Relaxed crystal structures

Ir2Ga3 (P-4c2), relaxed in r2SCAN:
{"group": "P-4c2", "cell": {"a": 5.88, "c": 8.981}, "sites": [["Ir", "2c", 0, 0, 0], ["Ir", "2b", 0.5, 0.5, 0.25], ["Ir", "4i", 0, 0.5, 0.1357], ["Ga", "4f", 0.1704, 0.1704, 0.75], ["Ga", "8j", 0.3456, 0.2118, 0.085]]}

Ir2Sn3 (P-3m1), relaxed in r2SCAN:
{"group": "P-3m1", "cell": {"a": 4.523, "c": 5.615}, "sites": [["Ir", "2d", "1/3", "2/3", 0.171], ["Sn", "1a", 0, 0, 0], ["Sn", "2d", "1/3", "2/3", 0.6545]]}

Ir2Be3 (I4/mmm), relaxed in PBEsol:
{"group": "I4/mmm", "cell": {"a": 2.794, "c": 13.065}, "sites": [["Ir", "4e", 0, 0, 0.3902], ["Be", "2a", 0, 0, 0], ["Be", "4e", 0, 0, 0.2059]]}

Ir2Al3 (I4/mmm), relaxed in r2SCAN:
{"group": "I4/mmm", "cell": {"a": 3.154, "c": 13.972}, "sites": [["Ir", "4e", 0, 0, 0.3929], ["Al", "2a", 0, 0, 0], ["Al", "4e", 0, 0, 0.1961]]}

Ir2Al3 (Immm), relaxed in r2SCAN:
{"group": "Immm", "cell": {"a": 2.921, "b": 3.438, "c": 13.786}, "sites": [["Ir", "4i", 0, 0, 0.3926], ["Al", "2a", 0, 0, 0], ["Al", "4i", 0, 0, 0.1957]]}

Mg3Ir2 (I4/mmm), relaxed in PBEsol:
{"group": "I4/mmm", "cell": {"a": 3.171, "c": 15.501}, "sites": [["Ir", "4e", 0, 0, 0.3989], ["Mg", "2a", 0, 0, 0], ["Mg", "4e", 0, 0, 0.1888]]}

Ir2Al3 (P-4c2), relaxed in r2SCAN:
{"group": "P-4c2", "cell": {"a": 5.918, "c": 8.646}, "sites": [["Ir", "2c", 0, 0, 0], ["Ir", "2b", 0.5, 0.5, 0.25], ["Ir", "4i", 0, 0.5, 0.142], ["Al", "4f", 0.1714, 0.1714, 0.75], ["Al", "8j", 0.3452, 0.2082, 0.0865]]}

Ir2Cu3 (R-3m), relaxed in PBEsol:
{"group": "R-3m", "cell": {"a": 2.653, "c": 31.261}, "sites": [["Ir", "6c", 0, 0, 0.2018], ["Cu", "3a", 0, 0, 0], ["Cu", "6c", 0, 0, 0.3965]]}

Ir2Sb3 (P63/mmc), relaxed in PBEsol:
{"group": "P6_3/mmc", "cell": {"a": 4.344, "c": 12.839}, "sites": [["Ir", "4f", "1/3", "2/3", 0.1421], ["Sb", "2b", 0, 0, 0.25], ["Sb", "4f", "1/3", "2/3", 0.5734]]}

Ir2Ga3 (Pbcn), relaxed in r2SCAN:
{"group": "Pbcn", "cell": {"a": 11.942, "b": 9.09, "c": 5.73}, "sites": [["Ir", "4c", 0, 0.0199, 0.25], ["Ir", "4c", 0, 0.5786, 0.25], ["Ir", "8d", 0.2497, 0.3092, 0.7359], ["Ga", "8d", 0.0771, 0.2185, 0.9806], ["Ga", "8d", 0.1368, 0.4043, 0.3999], ["Ga", "8d", 0.1766, 0.0634, 0.5771]]}
